Relaxed structures: C2/m ZnV2O6(001) on Pnma Ca3AsN(100)

4 cells of ZnV2O6(001) on 1 of Ca3AsN(100), with [010] along [001]; the film is strained by +3.1% and −4.2% in the plane and +1.6% along its normal. The learned potential PET-MAD placed the film on the substrate, for up to three pairs of terminations. DFT then relaxed up to 6 Å on each side of the interface, with the rest of the substrate held and the rest of the film rigid, and the same atoms of each slab alone.

The interface (14 As, 42 Ca, 14 N, 96 O, 32 V and 16 Zn atoms), relaxed in r2SCAN+rVV10:
214
Lattice="6.6993 0 0 0 9.4959 0 0 0 60.48" pbc="T T F"
Ca 1.332 4.791 6.534
Ca 1.332 9.459 6.533
Ca 3.675 7.122 7.646
Ca 3.407 2.374 7.727
N 3.221 4.778 7.69
N 3.221 9.465 7.689
As 0.198 2.375 7.83
As 0.127 7.126 7.904
Ca 5.29 0.105 9.039
Ca 5.29 4.642 9.04
Ca 1.935 9.361 9.649
Ca 1.936 4.881 9.65
As 3.398 2.375 10.947
Ca 0.187 2.374 11.016
N 6.686 4.754 11.026
Ca 6.471 7.122 11.017
N 6.686 9.49 11.025
As 3.365 7.123 11.141
Ca 4.825 0.17 12.475
Ca 4.825 4.578 12.475
Ca 1.475 4.918 12.874
Ca 1.475 9.326 12.874
N 3.35 0 14.347
As 6.693 2.374 14.261
N 3.35 4.748 14.347
Ca 3.583 7.122 14.318
Ca 3.116 2.374 14.376
As 0.006 7.122 14.433
Ca 5.224 0.17 15.82
Ca 5.224 4.578 15.82
Ca 1.874 4.918 16.219
Ca 1.874 9.326 16.219
As 3.356 2.374 17.606
N 0 0 17.692
Ca 0.234 2.374 17.721
N 0 4.748 17.692
Ca 6.466 7.122 17.663
As 3.343 7.122 17.778
Ca 4.825 0.17 19.165
Ca 4.825 4.578 19.165
Ca 1.475 4.918 19.564
Ca 1.475 9.326 19.564
N 3.35 0 21.037
As 6.693 2.374 20.951
N 3.35 4.748 21.037
Ca 3.583 7.122 21.008
Ca 3.116 2.374 21.066
As 0.006 7.122 21.123
Ca 5.224 0.17 22.51
Ca 5.224 4.578 22.51
Ca 1.874 4.918 22.909
Ca 1.874 9.326 22.909
As 3.379 2.365 24.179
As 3.362 7.115 24.316
Ca 6.526 7.118 24.331
N 0.011 0.011 24.359
Ca 0.21 2.377 24.35
N 0.007 4.739 24.374
Ca 4.719 0.067 25.752
Ca 4.718 4.645 25.793
Ca 1.29 4.822 26.438
Ca 1.317 9.437 26.395
As 6.377 7.184 27.446
As 6.598 2.414 27.49
N 3.305 4.701 27.538
N 3.332 9.484 27.516
Ca 3.175 7.093 27.692
Ca 3.05 2.317 27.799
Ca 4.959 9.321 29.121
Ca 4.73 4.561 29.294
O 4.709 2.218 29.667
O 1.853 7.157 29.688
V 0.058 6.868 29.948
O 4.531 6.978 29.879
V 0.302 2.108 29.971
O 2.122 2.27 30.024
O 0.163 0.506 30.207
O -0.001 5.262 30.168
V 3.083 6.671 30.82
V 3.577 1.831 30.907
O 3.016 5.005 31.031
O 3.855 0.18 31.141
O 6.599 2.955 31.386
O 6.544 7.682 31.44
O 3.907 2.756 32.266
O 2.769 7.478 32.265
Zn 0.897 8.587 32.764
Zn 5.811 3.852 32.852
Zn 2.609 4.152 32.864
Zn 4.126 8.818 32.929
O 5.884 0.249 33.402
O 2.333 0.372 33.414
O 0.858 4.982 33.377
O 4.367 5.123 33.44
O 0.819 7.497 34.424
O 2.443 2.847 34.477
O 5.897 2.756 34.464
O 4.272 7.602 34.509
V 0.861 5.892 34.839
V 5.86 1.139 34.857
V 2.459 1.241 34.885
V 4.253 5.989 34.914
O 4.169 0.927 35.43
O 2.539 5.683 35.443
O 0.822 0.938 35.541
O 5.905 5.685 35.535
O 0.846 4.127 36.165
O 4.196 4.127 36.165
O 2.521 8.875 36.165
O 5.871 8.875 36.165
V 2.52 3.884 36.791
V 5.87 3.884 36.791
V 0.846 8.632 36.791
V 4.195 8.632 36.791
O 2.521 2.261 37.203
O 5.871 2.261 37.203
O 0.847 7.009 37.203
O 4.196 7.009 37.203
O 0.847 0.02 38.22
O 4.196 0.02 38.22
O 2.521 4.768 38.22
O 5.871 4.768 38.22
Zn 2.521 1.223 38.89
Zn 5.87 1.223 38.89
Zn 0.846 5.971 38.89
Zn 4.195 5.971 38.89
O 0.846 2.426 39.56
O 4.196 2.426 39.56
O 2.521 7.173 39.56
O 5.87 7.173 39.56
O 2.521 0.186 40.578
O 5.871 0.186 40.578
O 0.847 4.934 40.578
O 4.196 4.934 40.578
V 0.846 3.31 40.989
V 4.196 3.31 40.989
V 2.521 8.058 40.989
V 5.871 8.058 40.989
O 2.521 3.068 41.616
O 5.871 3.068 41.616
O 0.846 7.816 41.616
O 4.196 7.816 41.616
O 0.846 1.52 42.252
O 4.196 1.52 42.252
O 2.521 6.268 42.252
O 5.871 6.268 42.252
V 2.52 1.278 42.879
V 5.87 1.278 42.879
V 0.846 6.026 42.879
V 4.195 6.026 42.879
O 0.847 4.402 43.29
O 4.196 4.402 43.29
O 2.521 9.15 43.29
O 5.871 9.15 43.29
O 2.521 2.161 44.308
O 5.871 2.161 44.308
O 0.847 6.909 44.308
O 4.196 6.909 44.308
Zn 0.846 3.365 44.978
Zn 4.195 3.365 44.978
Zn 2.521 8.113 44.978
Zn 5.87 8.113 44.978
O 2.521 4.567 45.648
O 5.87 4.567 45.648
O 0.846 9.315 45.648
O 4.196 9.315 45.648
O 0.847 2.327 46.666
O 4.196 2.327 46.666
O 2.521 7.075 46.666
O 5.871 7.075 46.666
V 0.846 0.704 47.077
V 4.196 0.704 47.077
V 2.521 5.452 47.077
V 5.871 5.452 47.077
O 2.521 0.461 47.704
O 5.871 0.461 47.704
O 0.846 5.209 47.704
O 4.196 5.209 47.704
O 2.521 3.662 48.34
O 5.871 3.662 48.34
O 0.846 8.41 48.34
O 4.196 8.41 48.34
V 0.846 3.435 48.987
V 4.196 3.435 48.987
V 2.521 8.183 48.987
V 5.871 8.183 48.987
O 0.848 1.828 49.438
O 4.198 1.828 49.438
O 2.523 6.576 49.438
O 5.872 6.576 49.438
O 0.848 4.323 50.395
O 4.197 4.323 50.395
O 2.523 9.071 50.395
O 5.872 9.071 50.395
Zn 0.848 0.765 51.112
Zn 4.198 0.765 51.112
Zn 2.523 5.513 51.112
Zn 5.873 5.513 51.112
O 2.525 1.856 51.889
O 5.874 1.856 51.889
O 0.85 6.604 51.889
O 4.199 6.604 51.889
O 2.524 4.382 52.736
O 5.874 4.382 52.736
O 0.849 9.13 52.736
O 4.199 9.13 52.736
V 2.523 2.833 53.251
V 5.873 2.833 53.251
V 0.849 7.581 53.251
V 4.198 7.581 53.251
O 0.847 2.591 53.964
O 4.197 2.591 53.964
O 2.522 7.339 53.964
O 5.872 7.339 53.964

The strained slab of C2/m ZnV2O6(001) alone (96 O, 32 V and 16 Zn atoms), relaxed in r2SCAN+rVV10:
144
Lattice="6.6993 0 0 0 9.4959 0 0 0 38.4" pbc="T T F"
O 2.525 1.99 7.168
O 5.874 1.99 7.168
O 0.849 6.738 7.168
O 4.199 6.738 7.168
V 0.85 1.735 7.874
V 4.199 1.735 7.874
V 2.524 6.482 7.874
V 5.874 6.482 7.874
O 0.85 0.18 8.377
O 4.199 0.18 8.377
O 2.524 4.928 8.377
O 5.874 4.928 8.377
O 0.85 2.696 9.248
O 4.199 2.696 9.248
O 2.524 7.444 9.248
O 5.874 7.444 9.247
Zn 2.525 3.808 10.013
Zn 5.874 3.808 10.013
Zn 0.85 8.556 10.013
Zn 4.199 8.556 10.013
O 2.524 0.238 10.721
O 5.874 0.238 10.721
O 0.849 4.986 10.721
O 4.199 4.986 10.721
O 2.524 2.74 11.683
O 5.873 2.74 11.683
O 0.849 7.488 11.683
O 4.199 7.488 11.683
V 2.524 1.135 12.13
V 5.873 1.135 12.13
V 0.849 5.882 12.13
V 4.199 5.882 12.13
O 0.849 0.899 12.768
O 4.199 0.899 12.767
O 2.524 5.646 12.767
O 5.873 5.646 12.768
O 0.849 4.099 13.439
O 4.198 4.099 13.439
O 2.523 8.847 13.439
O 5.873 8.847 13.439
V 2.523 3.856 14.066
V 5.872 3.856 14.066
V 0.848 8.604 14.066
V 4.198 8.604 14.066
O 2.524 2.233 14.477
O 5.873 2.233 14.477
O 0.849 6.981 14.477
O 4.199 6.981 14.477
O 2.524 4.74 15.495
O 5.873 4.74 15.495
O 0.849 9.488 15.495
O 4.199 9.488 15.495
Zn 2.523 1.195 16.164
Zn 5.873 1.195 16.164
Zn 0.848 5.943 16.164
Zn 4.198 5.943 16.164
O 0.848 2.398 16.835
O 4.198 2.398 16.835
O 2.523 7.146 16.835
O 5.873 7.146 16.835
O 2.524 0.158 17.853
O 5.873 0.158 17.853
O 0.849 4.906 17.853
O 4.199 4.906 17.853
V 0.849 3.282 18.263
V 4.198 3.282 18.263
V 2.523 8.03 18.263
V 5.873 8.03 18.263
O 2.523 3.04 18.891
O 5.873 3.04 18.891
O 0.849 7.788 18.891
O 4.198 7.788 18.891
O 0.849 1.492 19.527
O 4.198 1.492 19.527
O 2.523 6.24 19.527
O 5.873 6.24 19.527
V 2.523 1.25 20.153
V 5.872 1.25 20.153
V 0.848 5.998 20.153
V 4.198 5.998 20.153
O 0.849 4.374 20.565
O 4.199 4.374 20.565
O 2.524 9.122 20.565
O 5.873 9.122 20.565
O 2.524 2.134 21.583
O 5.873 2.134 21.583
O 0.849 6.882 21.583
O 4.199 6.882 21.583
Zn 0.848 3.337 22.252
Zn 4.198 3.337 22.252
Zn 2.523 8.085 22.252
Zn 5.873 8.085 22.252
O 2.523 4.539 22.922
O 5.873 4.539 22.922
O 0.848 9.287 22.922
O 4.198 9.287 22.922
O 0.849 2.299 23.941
O 4.199 2.299 23.941
O 2.524 7.047 23.941
O 5.873 7.047 23.941
V 0.849 0.676 24.351
V 4.198 0.676 24.351
V 2.523 5.424 24.351
V 5.873 5.424 24.351
O 2.523 0.433 24.979
O 5.873 0.433 24.979
O 0.849 5.181 24.979
O 4.198 5.181 24.979
O 2.523 3.634 25.615
O 5.873 3.634 25.615
O 0.849 8.382 25.615
O 4.198 8.382 25.615
V 0.848 3.407 26.262
V 4.198 3.407 26.262
V 2.523 8.155 26.262
V 5.873 8.155 26.262
O 0.85 1.801 26.713
O 4.2 1.801 26.713
O 2.525 6.548 26.713
O 5.875 6.548 26.713
O 0.85 4.295 27.67
O 4.2 4.295 27.67
O 2.525 9.043 27.67
O 5.875 9.043 27.67
Zn 0.851 0.737 28.387
Zn 4.2 0.737 28.387
Zn 2.525 5.485 28.387
Zn 5.875 5.485 28.387
O 2.527 1.828 29.164
O 5.876 1.828 29.164
O 0.852 6.576 29.164
O 4.202 6.576 29.164
O 2.526 4.354 30.011
O 5.876 4.354 30.011
O 0.852 9.102 30.011
O 4.201 9.102 30.011
V 2.526 2.806 30.526
V 5.875 2.806 30.526
V 0.851 7.553 30.526
V 4.2 7.553 30.526
O 0.849 2.563 31.238
O 4.199 2.563 31.238
O 2.524 7.311 31.238
O 5.874 7.311 31.238

The interface (14 As, 42 Ca, 14 N, 96 O, 32 V and 16 Zn atoms), relaxed in r2SCAN+rVV10:
214
Lattice="6.6993 0 0 0 9.4959 0 0 0 61.44" pbc="T T F"
Ca 5.583 0.003 6.963
Ca 1.184 4.774 7.049
Ca 3.209 2.331 8.142
N 3.674 9.48 8.107
N 3.094 4.74 8.177
Ca 3.469 7.116 8.176
As 0.074 2.322 8.37
As 0.004 7.115 8.395
Ca 5.177 4.609 9.564
Ca 1.653 9.379 9.769
Ca 4.991 0.146 9.973
Ca 1.873 4.861 10.155
Ca 0.226 2.372 11.55
As 3.349 2.382 11.465
Ca 6.502 7.112 11.51
N 6.664 4.745 11.553
As 3.325 7.176 11.585
N 0.008 9.489 11.568
Ca 4.825 0.17 12.997
Ca 4.825 4.578 12.997
Ca 1.475 4.918 13.396
Ca 1.475 9.326 13.396
As 6.693 2.374 14.784
Ca 3.583 7.122 14.84
N 3.35 0 14.869
Ca 3.116 2.374 14.899
N 3.35 4.748 14.869
As 0.006 7.122 14.955
Ca 5.224 0.17 16.342
Ca 5.224 4.578 16.342
Ca 1.874 4.918 16.741
Ca 1.874 9.326 16.741
As 3.356 2.374 18.129
N 0 0 18.215
Ca 0.234 2.374 18.244
N 0 4.748 18.215
Ca 6.466 7.122 18.185
As 3.343 7.122 18.3
Ca 4.825 0.17 19.688
Ca 4.825 4.578 19.688
Ca 1.475 4.918 20.087
Ca 1.475 9.326 20.087
As 6.693 2.374 21.474
Ca 3.583 7.122 21.53
N 3.35 0 21.56
Ca 3.116 2.374 21.589
N 3.35 4.748 21.56
As 0.006 7.122 21.645
Ca 5.224 0.17 23.033
Ca 5.224 4.578 23.033
Ca 1.874 4.918 23.432
Ca 1.874 9.326 23.432
As 3.407 2.336 24.787
N 0.002 0.002 24.866
Ca 0.144 2.387 24.906
N 0.022 4.746 24.902
Ca 6.531 7.124 24.86
As 3.357 7.154 24.89
Ca 4.752 4.755 26.268
Ca 1.645 9.46 26.543
Ca 4.993 0.009 26.656
Ca 1.426 4.782 26.973
As 0.145 2.268 28.035
N 3.168 0.007 28.149
N 3.467 4.751 28.094
As 6.505 7.16 28.067
Ca 3.452 2.378 28.315
Ca 3.272 7.154 28.332
Ca 5.058 4.914 29.708
Ca 1.601 0.161 29.825
O 5.049 2.608 30.264
O 1.63 7.335 30.328
O 2.32 2.364 30.44
V 0.417 2.768 30.527
O 4.386 7.087 30.474
V 6.272 7.483 30.642
O 0.424 4.379 30.745
O 6.261 9.073 30.999
V 3.771 2.785 31.394
V 2.933 7.511 31.429
O 3.891 4.442 31.707
O 2.835 9.169 31.737
O 0.278 1.908 31.991
O 6.424 6.568 32.064
O 4.096 1.851 32.75
O 2.638 6.589 32.796
Zn 5.914 0.774 33.172
Zn 0.852 5.528 33.267
Zn 2.671 0.57 33.483
Zn 4.121 5.314 33.462
O 2.345 4.24 33.948
O 5.917 4.381 33.906
O 4.431 8.995 33.94
O 0.849 9.137 33.903
O 5.93 1.863 34.905
O 0.834 6.622 34.948
O 2.486 1.774 35.009
O 4.29 6.528 34.998
V 5.89 3.454 35.346
V 0.877 8.228 35.35
V 2.485 3.397 35.409
V 4.287 8.149 35.4
O 4.202 3.69 35.934
O 2.571 8.449 35.928
O 0.842 3.668 36.057
O 5.924 8.427 36.061
O 0.872 0.488 36.675
O 4.222 0.488 36.675
O 2.547 5.236 36.675
O 5.897 5.236 36.675
V 2.546 0.73 37.301
V 5.896 0.73 37.301
V 0.872 5.478 37.301
V 4.221 5.478 37.301
O 2.547 2.354 37.713
O 5.897 2.354 37.713
O 0.872 7.101 37.713
O 4.222 7.101 37.713
O 0.872 4.595 38.73
O 4.222 4.595 38.73
O 2.547 9.342 38.73
O 5.897 9.342 38.73
Zn 2.546 3.391 39.4
Zn 5.896 3.391 39.4
Zn 0.872 8.139 39.4
Zn 4.221 8.139 39.4
O 0.872 2.189 40.07
O 4.222 2.189 40.07
O 2.547 6.937 40.07
O 5.896 6.937 40.07
O 2.547 4.429 41.088
O 5.897 4.429 41.088
O 0.872 9.177 41.088
O 4.222 9.177 41.088
V 0.872 1.304 41.499
V 4.222 1.304 41.499
V 2.547 6.052 41.499
V 5.897 6.052 41.499
O 2.547 1.547 42.126
O 5.897 1.547 42.126
O 0.872 6.295 42.126
O 4.222 6.295 42.126
O 0.872 3.094 42.763
O 4.222 3.094 42.763
O 2.547 7.842 42.763
O 5.897 7.842 42.763
V 2.546 3.337 43.389
V 5.896 3.337 43.389
V 0.872 8.085 43.389
V 4.221 8.085 43.389
O 0.872 0.212 43.801
O 4.222 0.212 43.801
O 2.547 4.96 43.801
O 5.897 4.96 43.801
O 2.547 2.453 44.818
O 5.897 2.453 44.818
O 0.872 7.201 44.818
O 4.222 7.201 44.818
Zn 0.872 1.25 45.488
Zn 4.221 1.25 45.488
Zn 2.546 5.998 45.488
Zn 5.896 5.998 45.488
O 2.547 0.048 46.158
O 5.896 0.048 46.158
O 0.872 4.795 46.158
O 4.222 4.795 46.158
O 0.872 2.287 47.176
O 4.222 2.287 47.176
O 2.547 7.035 47.176
O 5.897 7.035 47.176
V 0.872 3.911 47.587
V 4.222 3.911 47.587
V 2.547 8.659 47.587
V 5.897 8.659 47.587
O 2.547 4.153 48.214
O 5.897 4.153 48.214
O 0.872 8.901 48.214
O 4.222 8.901 48.214
O 2.547 0.953 48.851
O 5.897 0.953 48.851
O 0.872 5.701 48.851
O 4.222 5.701 48.851
V 0.872 1.18 49.498
V 4.222 1.18 49.498
V 2.547 5.928 49.498
V 5.896 5.928 49.498
O 0.874 2.786 49.949
O 4.223 2.786 49.949
O 2.549 7.534 49.949
O 5.898 7.534 49.949
O 0.874 0.292 50.906
O 4.223 0.292 50.906
O 2.549 5.04 50.906
O 5.898 5.04 50.906
Zn 0.874 3.85 51.622
Zn 4.224 3.85 51.622
Zn 2.549 8.598 51.622
Zn 5.899 8.598 51.622
O 2.55 2.759 52.399
O 5.9 2.759 52.399
O 0.876 7.507 52.399
O 4.225 7.507 52.399
O 2.55 0.232 53.247
O 5.9 0.232 53.247
O 0.875 4.98 53.247
O 4.225 4.98 53.247
V 2.549 1.781 53.761
V 5.899 1.781 53.761
V 0.874 6.529 53.761
V 4.224 6.529 53.761
O 0.873 2.023 54.474
O 4.222 2.023 54.474
O 2.548 6.771 54.474
O 5.897 6.771 54.474
